Relaxed surfaces of Ba3ScTa2S9 (P63/mmc)

Miller indices refer to the conventional cell with roughly a = 7.0 Å, c = 17.4 Å. A slab's termination, or an adsorbate's site, needn't be the most stable one. Unless it was free, the lattice is the bulk crystal's, which may come from another functional.

A (10-10) slab (12 Ba, 36 S, 4 Sc and 8 Ta atoms), relaxed in r2SCAN with the first 24 atoms held:
60
Lattice="6.9736 0 0 0 17.1742 0 0 0 29.8917" pbc="T T F"
S 1.721 10.048 12.945
S 5.252 10.048 12.945
S 1.721 15.713 12.945
S 5.252 15.713 12.945
Ba 0 1.355 13.939
Ba 0 7.232 13.939
Ta 0 11.4 13.939
Ta 0 14.362 13.939
S 3.487 1.461 13.965
S 3.487 7.126 13.965
S 1.73 12.881 14.938
S 5.243 12.881 14.938
S 1.756 4.294 14.953
S 5.217 4.294 14.953
S 0 10.048 15.927
S 0 15.713 15.927
Ta 3.487 2.812 15.952
Ta 3.487 5.775 15.952
Ba 3.487 9.942 15.952
Ba 3.487 15.819 15.952
S 1.765 1.461 16.946
S 5.208 1.461 16.946
S 1.765 7.126 16.946
S 5.208 7.126 16.946
S 0 7.48 7.858
Ba 3.487 7.029 8.432
S 1.621 4.321 9.016
S 5.353 4.321 9.016
Ta 0 6.036 9.605
S 3.487 9.918 9.701
Ta 0 2.921 10.33
Ba 0 9.85 10.269
S 1.734 1.447 10.801
S 5.24 1.447 10.801
S 1.676 7.06 10.99
S 5.298 7.06 10.99
Sc 3.487 8.68 11.841
Ba 3.487 4.206 11.939
S 0 12.828 11.902
Sc 3.487 0.05 12.049
S 0 4.262 12.126
Ba 3.487 12.809 12.311
Ba 0 4.222 17.581
Sc 0 8.637 17.842
S 3.487 12.849 17.766
S 3.487 4.241 17.99
Ba 0 12.793 17.953
Sc 0 0.093 18.05
S 1.811 15.648 18.901
S 5.163 15.648 18.901
S 1.753 10.034 19.091
S 5.22 10.034 19.091
Ba 3.487 1.263 19.623
Ta 3.487 11.508 19.562
S 0 1.331 20.19
Ta 3.487 14.623 20.287
S 1.866 12.908 20.876
S 5.107 12.908 20.876
Ba 0 15.616 21.459
S 3.487 16.067 22.034

A (10-12) slab (18 Ba, 54 S, 6 Sc and 12 Ta atoms), relaxed in r2SCAN with the first 44 atoms held:
90
Lattice="6.9736 0 0 0 20.9963 0 0 0 32.2115" pbc="T T F"
S 1.721 4.158 12.84
S 5.252 4.158 12.84
Ta 3.487 19.929 12.841
S 0 7.053 13.648
Ba 3.487 7.062 13.636
S 3.487 10.551 13.598
Ba 3.487 13.998 13.592
Ba 0 17.56 13.636
S 3.487 17.568 13.624
Ba 0 10.623 13.68
S 0 14.07 13.674
Ta 0 4.692 14.43
S 1.765 20.463 14.432
S 5.208 20.463 14.432
Ba 3.487 2.342 15.239
S 0 2.443 15.279
Sc 0 0.075 16.106
S 1.73 5.329 16.1
S 5.243 5.329 16.1
Ta 0 7.115 16.134
S 1.721 8.792 16.099
S 5.252 8.792 16.099
Sc 3.487 10.574 16.106
S 1.721 12.355 16.112
S 5.252 12.355 16.112
Ta 0 14.032 16.077
S 1.73 15.818 16.112
S 5.243 15.818 16.112
S 0 18.704 16.933
Ba 3.487 18.805 16.973
S 1.765 0.684 17.78
S 5.208 0.684 17.78
Ta 0 16.455 17.781
S 0 7.077 18.538
Ba 0 10.524 18.532
Ba 0 3.587 18.576
S 3.487 3.579 18.588
Ba 3.487 7.149 18.62
S 3.487 10.596 18.614
S 0 14.094 18.563
Ba 3.487 14.086 18.576
Ta 3.487 1.218 19.37
S 1.721 16.989 19.372
S 5.252 16.989 19.372
S 1.663 7.674 7.789
S 5.31 7.674 7.789
S 0 14.127 8.58
S 3.487 10.52 8.729
S 3.487 17.356 8.689
Ta 3.487 8.025 9.046
Ba 0 10.442 8.996
Ba 3.487 14.127 9.163
Ba 0 17.26 9.186
S 3.487 5.733 10.091
Ba 0 6.345 10.332
Sc 0 14.043 11.049
Ta 3.487 17.612 11.035
S 1.832 8.727 11.128
S 5.142 8.727 11.128
Ta 3.487 10.505 11.22
S 1.752 12.201 11.189
S 5.222 12.201 11.189
S 1.712 19.29 11.186
S 5.262 19.29 11.186
S 1.798 15.798 11.317
S 5.176 15.798 11.317
Sc 3.487 3.665 11.381
S 3.487 1.237 11.808
Ba 0 1.075 12.369
Ba 0 20.19 19.916
S 3.487 19.908 20.337
Sc 3.487 17.52 20.823
Ta 3.487 3.641 20.86
Sc 0 6.984 20.928
S 1.793 1.88 21.032
S 5.181 1.88 21.032
S 1.863 12.445 21.026
S 5.111 12.445 21.026
S 1.789 5.301 21.133
S 5.184 5.301 21.133
S 1.698 8.934 21.104
S 5.275 8.934 21.104
Ta 3.487 10.525 21.053
Ba 0 14.853 21.801
S 3.487 15.485 22.091
Ta 3.487 13.187 23.089
Ba 0 10.996 23.154
S 3.487 10.731 23.464
S 1.665 13.574 24.353
S 5.309 13.574 24.353

A (11-26) slab (30 Ba, 90 S, 10 Sc and 20 Ta atoms), relaxed in r2SCAN with the first 42 atoms held:
150
Lattice="12.0786 0 0 0 27.0672 0 0 0 26.8619" pbc="T T F"
Ba 0 2.783 12.325
S 6.024 2.783 12.325
S 8.078 7.275 12.302
Ba 4.026 11.757 12.266
S 10.04 11.824 12.348
S 0.015 16.316 12.325
Ba 6.039 16.316 12.325
S 10.04 20.809 12.302
Ba 2.013 25.29 12.266
S 8.078 25.358 12.348
Ba 2.013 7.342 12.384
Ba 4.026 20.876 12.384
S 3.027 1.445 13.423
S 9.066 1.425 13.439
S 5.02 5.911 13.422
S 11.059 5.945 13.394
Sc 6.039 8.202 13.431
S 7.059 10.494 13.44
Ta 8.052 12.682 13.392
S 3.012 14.979 13.423
S 9.051 14.959 13.439
S 1.019 19.444 13.422
S 7.059 19.478 13.394
Sc 0 21.736 13.431
S 11.059 24.027 13.44
Ta 10.065 26.215 13.392
Ta 4.026 3.723 13.47
S 1.019 10.46 13.468
Ta 2.013 17.256 13.47
S 5.02 23.993 13.468
Ba 6.039 0.088 14.537
S 12.064 0.088 14.537
S 2.038 4.58 14.514
Ba 10.065 9.062 14.478
Ba 0 13.621 14.537
S 6.054 13.621 14.537
S 4.001 18.114 14.514
Ba 8.052 22.595 14.478
Ba 8.052 4.647 14.596
S 4.001 9.129 14.56
Ba 10.065 18.181 14.596
S 2.038 22.663 14.56
S 3.079 7.981 7.589
S 1.727 21.212 7.805
S 8.046 3.869 7.923
S 10.191 17.205 7.941
S 6.412 8.465 8.228
S 4.812 11.573 8.194
S 0.631 24.843 8.222
Ba 4.371 26.577 8.364
Ba 0.124 8.343 8.456
Ba 1.867 12.859 8.47
S 10.944 2.242 8.861
S 9.366 6.78 8.948
Ta 4.408 9.289 8.865
S 11.03 11.417 8.877
S 7.242 15.73 8.885
S 7.218 25.35 8.946
S 5.186 2.337 9.098
S 0.937 15.813 9.084
S 9.128 20.16 9.124
Ta 1.795 23.006 9.077
Sc 0.063 0.151 9.176
Ta 9.84 4.365 9.179
Sc 5.938 13.657 9.169
Ta 8.453 17.783 9.225
S 3.897 23.633 9.741
Ba 0.014 18.812 10.037
S 6.275 18.84 10.046
S 2.094 0.838 10.095
S 12.037 5.362 10.075
Ba 6.155 5.514 10.06
S 2.165 10.143 10.079
S 4.014 14.472 10.207
Ba 7.953 1.089 10.304
Ba 10.233 14.435 10.292
Ba 9.809 23.571 10.338
Ba 8.272 9.905 10.376
S 7.126 12.876 11.047
S 0.845 22.357 11.045
Sc 6.143 24.651 10.993
Sc 0.007 11.023 11.11
S 11.011 26.485 11.101
Ta 4.038 2.057 11.185
S 3.041 4.235 11.248
S 4.824 8.632 11.152
Ta 2.018 15.581 11.192
S 6.941 22.187 11.189
S 8.979 4.166 11.316
Ta 10.151 6.432 11.295
S 11.155 8.631 11.334
S 3.019 17.793 11.252
Ta 7.893 20.077 11.27
S 1.048 13.248 11.417
S 9.189 17.618 11.379
S 4.905 26.717 11.397
S 11.031 3.156 15.445
S 0.924 7.773 15.527
S 3.099 12.238 15.546
S 7.174 16.754 15.465
S 2.89 25.853 15.483
Ta 1.928 9.973 15.567
S 9.038 12.17 15.614
Ta 4.186 23.394 15.592
S 9.06 25.678 15.61
Ta 10.061 0.823 15.67
S 7.255 7.772 15.71
Ta 8.04 14.348 15.677
S 5.138 21.285 15.673
S 4.953 3.528 15.815
Sc 12.072 5.382 15.752
S 1.068 16.986 15.761
S 11.233 21.115 15.817
Sc 5.935 18.82 15.869
Ba 3.807 6.5 16.486
Ba 2.27 19.9 16.524
Ba 1.846 1.969 16.57
Ba 4.126 15.315 16.558
S 8.065 1.932 16.655
S 9.914 6.261 16.783
Ba 5.924 10.891 16.801
S 0.041 11.042 16.787
S 9.985 15.566 16.767
S 5.804 24.632 16.816
Ba 12.065 24.659 16.825
S 8.181 19.838 17.121
Ta 3.626 25.689 17.637
Sc 6.141 2.747 17.693
Ta 2.238 12.039 17.683
Sc 12.016 16.253 17.686
S 2.95 23.312 17.738
S 11.142 0.592 17.778
S 6.892 14.067 17.764
Ta 10.283 20.465 17.784
S 2.712 9.624 17.914
S 4.861 18.121 17.916
S 4.836 0.675 17.977
S 1.049 4.987 17.985
Ta 7.671 7.115 17.997
S 1.135 14.163 18.001
Ba 10.211 3.546 18.392
Ba 11.955 8.061 18.405
Ba 7.707 16.894 18.498
S 5.666 7.939 18.634
S 11.448 18.629 18.64
S 7.267 4.832 18.668
S 4.033 12.535 18.939
S 1.887 26.267 18.921
S 10.351 22.259 19.057
S 9 8.423 19.273
